Relaxed structures from a DFT study of NO adsorbed on α-quartz SiO2(0001) with 9.7 geminal silanols per nm²

They can include metastable forms and reference structures, such as a clean host or a free molecule. Learned potentials proposed many of the starting structures, and made any amorphous part.

A slab (H28NO85Si35, net moment 1 μB), relaxed in r2SCAN+rVV10 with the first 56 atoms held:
149
Lattice="12.8783 0 0 -6.4392 11.153 0 0 0 26" pbc="T T F"
O 4.898 0.035 5
H 0.004 0.703 5.009
O 0.299 1.628 5
H 8.283 2.296 5.009
O 8.578 3.221 5
H 3.683 3.89 5.009
O 3.978 4.815 5
H -0.916 5.483 5.009
O -0.621 6.408 5
H 7.363 7.076 5.009
O 7.658 8.001 5
H 2.764 8.669 5.009
O 3.058 9.595 5
H -1.836 10.263 5.009
H 6.634 0.006 5.192
H 2.035 1.599 5.192
H 10.314 3.192 5.192
H 5.714 4.786 5.192
H 1.115 6.379 5.192
H -3.485 7.972 5.192
H 4.794 9.565 5.192
O 7.541 0.274 5.441
O 2.942 1.867 5.441
O -1.658 3.46 5.441
O 6.621 5.053 5.441
O 2.022 6.647 5.441
O -2.578 8.24 5.441
O 5.701 9.833 5.441
Si 4.106 0.968 6.098
Si -0.493 2.562 6.098
Si 7.786 4.155 6.098
Si 3.187 5.748 6.098
Si -1.413 7.341 6.098
Si 6.866 8.935 6.098
Si 2.267 10.528 6.098
O 9.677 0.513 6.697
O 5.077 2.107 6.697
O 0.478 3.7 6.697
O 8.757 5.293 6.697
O 4.157 6.887 6.697
O -0.442 8.48 6.697
O -5.042 10.073 6.697
O -0.869 1.538 7.291
O 7.41 3.131 7.291
O 2.81 4.724 7.291
O -1.789 6.317 7.291
O 6.49 7.911 7.291
O 1.891 9.504 7.291
O -2.709 11.097 7.291
Si 10.744 0.739 7.89
Si 6.144 2.333 7.89
Si 1.545 3.926 7.89
Si -3.054 5.519 7.89
Si 5.224 7.113 7.89
Si 0.625 8.706 7.89
Si -3.974 10.299 7.89
O 6.616 0.913 8.486
O 2.017 2.506 8.486
O 10.303 4.1 8.481
O 5.695 5.692 8.483
O 1.096 7.286 8.487
O -3.502 8.879 8.486
O 4.777 10.472 8.485
O 10.067 1.575 9.095
O 5.466 3.168 9.096
O 0.867 4.761 9.095
O 9.146 6.353 9.096
O 4.546 7.947 9.096
O -0.054 9.541 9.095
O -4.653 11.134 9.095
Si 1.746 1.474 9.7
Si 10.03 3.07 9.696
Si 5.427 4.663 9.698
Si 0.827 6.255 9.701
Si -3.772 7.847 9.7
Si 4.507 9.442 9.699
Si -0.093 11.035 9.7
O 4.895 0.09 10.378
O 0.294 1.682 10.376
O 8.576 3.285 10.363
O 3.975 4.869 10.376
O -0.624 6.46 10.379
O 7.654 8.055 10.376
O 3.056 9.65 10.377
O 7.489 0.119 10.819
O 2.888 1.71 10.82
O -1.709 3.306 10.818
O 6.571 4.904 10.815
O 1.971 6.491 10.819
O -2.629 8.083 10.819
O 5.65 9.679 10.817
Si 4.186 1.03 11.488
Si -0.412 2.624 11.485
Si 7.869 4.22 11.477
Si 3.269 5.811 11.486
Si -1.333 7.401 11.488
Si 6.947 8.998 11.484
Si 2.348 10.591 11.486
O 9.855 0.534 11.992
O 5.251 2.126 11.997
O 0.66 3.717 11.99
O 8.936 5.312 11.992
O 4.338 6.906 11.991
O -0.263 8.497 11.991
O -4.861 10.093 11.987
O 3.737 0.2 12.801
O -0.863 1.798 12.8
O 7.42 3.377 12.778
O 2.819 4.983 12.799
O -1.783 6.573 12.801
O 6.497 8.173 12.799
O 1.897 9.762 12.798
Si 10.766 0.891 13.285
Si 6.175 2.481 13.282
Si 1.57 4.075 13.284
Si -3.034 5.67 13.288
Si 5.25 7.263 13.284
Si 0.648 8.856 13.284
Si -3.953 10.448 13.284
O 6.913 1.231 13.998
O 2.311 2.826 13.997
O -2.298 4.419 14.004
O 5.993 6.016 13.995
O 1.388 7.607 13.998
O -3.215 9.199 13.998
O 5.067 10.795 13.997
H 6.504 0.362 14.183
H 1.902 1.958 14.183
H 10.169 3.548 14.177
H 5.59 5.146 14.188
H 0.979 6.738 14.184
H -3.623 8.329 14.184
H 4.659 9.925 14.184
H 0.608 -0.001 14.284
O 1.561 0.195 14.29
H 8.889 1.6 14.288
O 9.844 1.79 14.295
H 4.303 3.188 14.29
O 5.258 3.378 14.3
H -0.309 4.777 14.284
O 0.645 4.973 14.291
H 7.98 6.354 14.326
O 8.928 6.575 14.295
H 3.371 7.965 14.286
O 4.325 8.161 14.292
H -1.23 9.561 14.285
O -0.276 9.756 14.291
N 7.83 3.916 15.932
O 7.971 3.152 16.774

A slab (H28NO85Si35, net moment 1 μB), relaxed in r2SCAN+rVV10 with the first 56 atoms held:
149
Lattice="12.8783 0 0 -6.4392 11.153 0 0 0 26" pbc="T T F"
O 4.898 0.035 5
H 0.004 0.703 5.009
O 0.299 1.628 5
H 8.283 2.296 5.009
O 8.578 3.221 5
H 3.683 3.89 5.009
O 3.978 4.815 5
H -0.916 5.483 5.009
O -0.621 6.408 5
H 7.363 7.076 5.009
O 7.658 8.001 5
H 2.764 8.669 5.009
O 3.058 9.595 5
H -1.836 10.263 5.009
H 6.634 0.006 5.192
H 2.035 1.599 5.192
H 10.314 3.192 5.192
H 5.714 4.786 5.192
H 1.115 6.379 5.192
H -3.485 7.972 5.192
H 4.794 9.565 5.192
O 7.541 0.274 5.441
O 2.942 1.867 5.441
O -1.658 3.46 5.441
O 6.621 5.053 5.441
O 2.022 6.647 5.441
O -2.578 8.24 5.441
O 5.701 9.833 5.441
Si 4.106 0.968 6.098
Si -0.493 2.562 6.098
Si 7.786 4.155 6.098
Si 3.187 5.748 6.098
Si -1.413 7.341 6.098
Si 6.866 8.935 6.098
Si 2.267 10.528 6.098
O 9.677 0.513 6.697
O 5.077 2.107 6.697
O 0.478 3.7 6.697
O 8.757 5.293 6.697
O 4.157 6.887 6.697
O -0.442 8.48 6.697
O -5.042 10.073 6.697
O -0.869 1.538 7.291
O 7.41 3.131 7.291
O 2.81 4.724 7.291
O -1.789 6.317 7.291
O 6.49 7.911 7.291
O 1.891 9.504 7.291
O -2.709 11.097 7.291
Si 10.744 0.739 7.89
Si 6.144 2.333 7.89
Si 1.545 3.926 7.89
Si -3.054 5.519 7.89
Si 5.224 7.113 7.89
Si 0.625 8.706 7.89
Si -3.974 10.299 7.89
O 6.616 0.913 8.485
O 2.017 2.506 8.486
O 10.297 4.099 8.485
O 5.703 5.694 8.481
O 1.097 7.286 8.485
O -3.503 8.879 8.486
O 4.777 10.472 8.486
O 10.064 1.573 9.094
O 5.468 3.169 9.096
O 0.867 4.761 9.096
O 9.146 6.353 9.095
O 4.545 7.946 9.096
O -0.054 9.541 9.095
O -4.653 11.134 9.095
Si 1.746 1.475 9.7
Si 10.024 3.067 9.698
Si 5.43 4.664 9.695
Si 0.828 6.255 9.7
Si -3.773 7.847 9.7
Si 4.506 9.441 9.7
Si -0.093 11.036 9.7
O 4.896 0.093 10.379
O 0.294 1.683 10.376
O 8.571 3.276 10.372
O 3.976 4.878 10.362
O -0.625 6.463 10.375
O 7.653 8.053 10.376
O 3.054 9.648 10.376
O 7.49 0.12 10.818
O 2.889 1.712 10.819
O -1.714 3.303 10.819
O 6.569 4.901 10.819
O 1.97 6.495 10.819
O -2.63 8.084 10.819
O 5.649 9.676 10.819
Si 4.186 1.033 11.488
Si -0.415 2.624 11.485
Si 7.867 4.218 11.484
Si 3.269 5.809 11.479
Si -1.331 7.404 11.485
Si 6.946 8.993 11.486
Si 2.348 10.591 11.485
O 9.857 0.532 11.989
O 5.251 2.13 11.996
O 0.648 3.723 11.992
O 8.939 5.311 11.988
O 4.336 6.901 11.996
O -0.262 8.499 11.988
O -4.862 10.088 11.989
O 3.735 0.202 12.799
O -0.862 1.795 12.799
O 7.418 3.39 12.797
O 2.822 4.963 12.779
O -1.78 6.575 12.799
O 6.496 8.166 12.799
O 1.897 9.765 12.799
Si 10.766 0.89 13.284
Si 6.167 2.487 13.287
Si 1.574 4.068 13.278
Si -3.029 5.668 13.283
Si 5.244 7.264 13.289
Si 0.648 8.858 13.283
Si -3.952 10.446 13.283
O 6.907 1.236 13.997
O 2.304 2.814 13.989
O -2.289 4.42 13.996
O 5.981 6.02 14.015
O 1.387 7.608 13.995
O -3.209 9.197 13.994
O 5.067 10.794 13.998
H 6.498 0.367 14.183
H 1.892 1.947 14.18
H 10.18 3.551 14.184
H 5.575 5.147 14.189
H 0.983 6.734 14.166
H -3.617 8.329 14.183
H 4.66 9.924 14.182
O 1.56 0.186 14.293
H 8.887 1.593 14.284
O 9.841 1.788 14.291
H 4.302 3.204 14.314
O 5.256 3.393 14.299
H -0.292 4.781 14.294
O 0.662 4.975 14.295
H 7.97 6.371 14.284
O 8.924 6.566 14.29
H 3.372 7.971 14.293
O 4.324 8.177 14.288
H -1.23 9.559 14.284
O -0.277 9.755 14.29
H -5.833 11.144 14.283
N 3.281 5.54 15.904
O 2.96 6.288 16.709

A slab (H28NO85Si35, net moment 1 μB), relaxed in r2SCAN+rVV10 with the first 56 atoms held:
149
Lattice="12.8783 0 0 -6.4392 11.153 0 0 0 26" pbc="T T F"
O 4.898 0.035 5
H 0.004 0.703 5.009
O 0.299 1.628 5
H 8.283 2.296 5.009
O 8.578 3.221 5
H 3.683 3.89 5.009
O 3.978 4.815 5
H -0.916 5.483 5.009
O -0.621 6.408 5
H 7.363 7.076 5.009
O 7.658 8.001 5
H 2.764 8.669 5.009
O 3.058 9.595 5
H -1.836 10.263 5.009
H 6.634 0.006 5.192
H 2.035 1.599 5.192
H 10.314 3.192 5.192
H 5.714 4.786 5.192
H 1.115 6.379 5.192
H -3.485 7.972 5.192
H 4.794 9.565 5.192
O 7.541 0.274 5.441
O 2.942 1.867 5.441
O -1.658 3.46 5.441
O 6.621 5.053 5.441
O 2.022 6.647 5.441
O -2.578 8.24 5.441
O 5.701 9.833 5.441
Si 4.106 0.968 6.098
Si -0.493 2.562 6.098
Si 7.786 4.155 6.098
Si 3.187 5.748 6.098
Si -1.413 7.341 6.098
Si 6.866 8.935 6.098
Si 2.267 10.528 6.098
O 9.677 0.513 6.697
O 5.077 2.107 6.697
O 0.478 3.7 6.697
O 8.757 5.293 6.697
O 4.157 6.887 6.697
O -0.442 8.48 6.697
O -5.042 10.073 6.697
O -0.869 1.538 7.291
O 7.41 3.131 7.291
O 2.81 4.724 7.291
O -1.789 6.317 7.291
O 6.49 7.911 7.291
O 1.891 9.504 7.291
O -2.709 11.097 7.291
Si 10.744 0.739 7.89
Si 6.144 2.333 7.89
Si 1.545 3.926 7.89
Si -3.054 5.519 7.89
Si 5.224 7.113 7.89
Si 0.625 8.706 7.89
Si -3.974 10.299 7.89
O 6.616 0.913 8.486
O 2.017 2.506 8.486
O 10.296 4.099 8.485
O 5.696 5.693 8.486
O 1.097 7.286 8.485
O -3.495 8.88 8.481
O 4.777 10.472 8.485
O 10.065 1.574 9.095
O 5.465 3.168 9.095
O 0.865 4.76 9.094
O 9.148 6.355 9.096
O 4.546 7.948 9.096
O -0.053 9.541 9.095
O -4.653 11.133 9.096
Si 1.747 1.474 9.7
Si 10.026 3.068 9.7
Si 5.426 4.662 9.7
Si 0.825 6.254 9.698
Si -3.768 7.85 9.695
Si 4.507 9.442 9.7
Si -0.093 11.034 9.7
O 4.894 0.087 10.377
O 0.295 1.681 10.377
O 8.576 3.28 10.379
O 3.974 4.87 10.377
O -0.628 6.463 10.373
O 7.656 8.064 10.363
O 3.055 9.65 10.375
O 7.489 0.118 10.819
O 2.889 1.71 10.819
O -1.708 3.305 10.818
O 6.569 4.899 10.819
O 1.966 6.49 10.819
O -2.629 8.087 10.819
O 5.65 9.681 10.818
Si 4.187 1.028 11.486
Si -0.411 2.624 11.485
Si 7.866 4.22 11.488
Si 3.264 5.81 11.486
Si -1.331 7.404 11.484
Si 6.949 8.996 11.479
Si 2.348 10.591 11.485
O 9.857 0.533 11.988
O 5.257 2.123 11.989
O 0.659 3.719 11.989
O 8.931 5.317 11.996
O 4.328 6.909 11.992
O -0.259 8.497 11.988
O -4.863 10.088 11.996
O 3.736 0.2 12.799
O -0.862 1.798 12.799
O 7.415 3.389 12.799
O 2.817 4.982 12.799
O -1.781 6.577 12.797
O 6.502 8.15 12.779
O 1.9 9.762 12.799
Si 10.767 0.891 13.283
Si 6.167 2.481 13.283
Si 1.567 4.076 13.284
Si -3.031 5.674 13.287
Si 5.254 7.255 13.278
Si 0.651 8.855 13.283
Si -3.954 10.45 13.289
O 6.909 1.231 13.995
O 2.307 2.828 13.998
O -2.292 4.422 13.996
O 5.984 6.002 13.991
O 1.392 7.606 13.996
O -3.215 9.206 14.012
O 5.067 10.794 13.996
H 6.501 0.363 14.183
H 1.9 1.957 14.181
H 10.177 3.554 14.183
H 5.573 5.135 14.181
H 0.982 6.738 14.183
H -3.623 8.334 14.191
H 4.661 9.921 14.169
H 0.612 0.004 14.293
O 1.565 0.208 14.29
H 8.889 1.592 14.285
O 9.842 1.789 14.29
H 4.286 3.179 14.283
O 5.24 3.375 14.292
H -0.311 4.78 14.284
O 0.642 4.975 14.29
H 7.981 6.391 14.314
O 8.936 6.579 14.3
H 3.386 7.968 14.293
O 4.341 8.161 14.295
H -1.229 9.557 14.284
O -0.275 9.753 14.29
N 6.96 8.717 15.913
O 6.623 9.487 16.691

A slab (H28NO85Si35, net moment 1 μB), relaxed in r2SCAN+rVV10 with the first 56 atoms held:
149
Lattice="12.8783 0 0 -6.4392 11.153 0 0 0 26" pbc="T T F"
O 4.9 0.04 5
H 0 0.7 5.01
O 0.3 1.63 5
H 8.28 2.3 5.01
O 8.58 3.22 5
H 3.68 3.89 5.01
O 3.98 4.82 5
H -0.92 5.48 5.01
O -0.62 6.41 5
H 7.36 7.08 5.01
O 7.66 8 5
H 2.76 8.67 5.01
O 3.06 9.6 5
H -1.84 10.26 5.01
H 6.63 0.01 5.19
H 2.04 1.6 5.19
H 10.31 3.19 5.19
H 5.71 4.79 5.19
H 1.12 6.38 5.19
H -3.48 7.97 5.19
H 4.79 9.56 5.19
O 7.54 0.27 5.44
O 2.94 1.87 5.44
O -1.66 3.46 5.44
O 6.62 5.05 5.44
O 2.02 6.65 5.44
O -2.58 8.24 5.44
O 5.7 9.83 5.44
Si 4.11 0.97 6.1
Si -0.49 2.56 6.1
Si 7.79 4.16 6.1
Si 3.19 5.75 6.1
Si -1.41 7.34 6.1
Si 6.87 8.94 6.1
Si 2.27 10.53 6.1
O 9.68 0.51 6.7
O 5.08 2.11 6.7
O 0.48 3.7 6.7
O 8.76 5.29 6.7
O 4.16 6.89 6.7
O -0.44 8.48 6.7
O -5.04 10.07 6.7
O -0.87 1.54 7.29
O 7.41 3.13 7.29
O 2.81 4.72 7.29
O -1.79 6.32 7.29
O 6.49 7.91 7.29
O 1.89 9.5 7.29
O -2.71 11.1 7.29
Si 10.74 0.74 7.89
Si 6.14 2.33 7.89
Si 1.54 3.93 7.89
Si -3.05 5.52 7.89
Si 5.22 7.11 7.89
Si 0.62 8.71 7.89
Si -3.97 10.3 7.89
O 6.613 0.911 8.486
O 2.013 2.511 8.49
O 10.301 4.101 8.486
O 5.691 5.69 8.485
O 1.093 7.291 8.489
O -3.489 8.882 8.482
O 4.774 10.474 8.485
O 10.062 1.576 9.094
O 5.464 3.165 9.097
O 0.862 4.766 9.094
O 9.15 6.357 9.094
O 4.545 7.947 9.097
O -0.058 9.543 9.096
O -4.65 11.135 9.094
Si 1.746 1.476 9.7
Si 10.026 3.07 9.7
Si 5.423 4.659 9.7
Si 0.824 6.258 9.702
Si -3.767 7.852 9.695
Si 4.506 9.442 9.699
Si -0.095 11.036 9.703
O 4.893 0.089 10.38
O 0.293 1.679 10.377
O 8.575 3.281 10.376
O 3.972 4.868 10.379
O -0.628 6.463 10.379
O 7.656 8.068 10.36
O 3.054 9.65 10.377
O 7.489 0.119 10.82
O 2.888 1.711 10.821
O -1.709 3.305 10.819
O 6.567 4.899 10.818
O 1.967 6.491 10.821
O -2.63 8.088 10.821
O 5.649 9.683 10.816
Si 4.184 1.03 11.49
Si -0.412 2.623 11.486
Si 7.866 4.22 11.485
Si 3.264 5.809 11.488
Si -1.334 7.406 11.488
Si 6.949 9 11.476
Si 2.348 10.591 11.486
O 9.857 0.533 11.99
O 5.254 2.125 11.993
O 0.658 3.718 11.987
O 8.932 5.317 11.992
O 4.331 6.904 11.996
O -0.262 8.499 11.992
O -4.864 10.092 11.993
O 3.734 0.201 12.803
O -0.863 1.8 12.801
O 7.416 3.39 12.797
O 2.815 4.98 12.801
O -1.785 6.58 12.802
O 6.501 8.154 12.776
O 1.899 9.763 12.8
Si 10.768 0.891 13.285
Si 6.167 2.484 13.285
Si 1.565 4.075 13.285
Si -3.034 5.672 13.286
Si 5.255 7.259 13.28
Si 0.65 8.857 13.285
Si -3.956 10.45 13.289
O 6.907 1.235 13.998
O 2.303 2.826 13.999
O -2.294 4.421 13.995
O 5.992 6.011 13.998
O 1.39 7.607 13.998
O -3.22 9.199 14.005
O 5.07 10.795 13.997
H 6.499 0.367 14.185
H 1.895 1.956 14.185
H 10.177 3.552 14.183
H 5.583 5.142 14.185
H 0.981 6.739 14.184
H -3.631 8.329 14.179
H 4.667 9.926 14.188
O 1.566 0.203 14.295
H 8.889 1.592 14.286
O 9.842 1.788 14.292
H 4.29 3.188 14.286
O 5.244 3.384 14.293
H -0.314 4.779 14.283
O 0.64 4.975 14.289
H 7.967 6.378 14.291
O 8.922 6.569 14.297
H 3.384 7.967 14.289
O 4.339 8.158 14.297
H -1.228 9.559 14.287
O -0.275 9.755 14.293
H -5.821 11.137 14.324
N 6.896 8.691 15.936
O 7.021 7.901 16.756
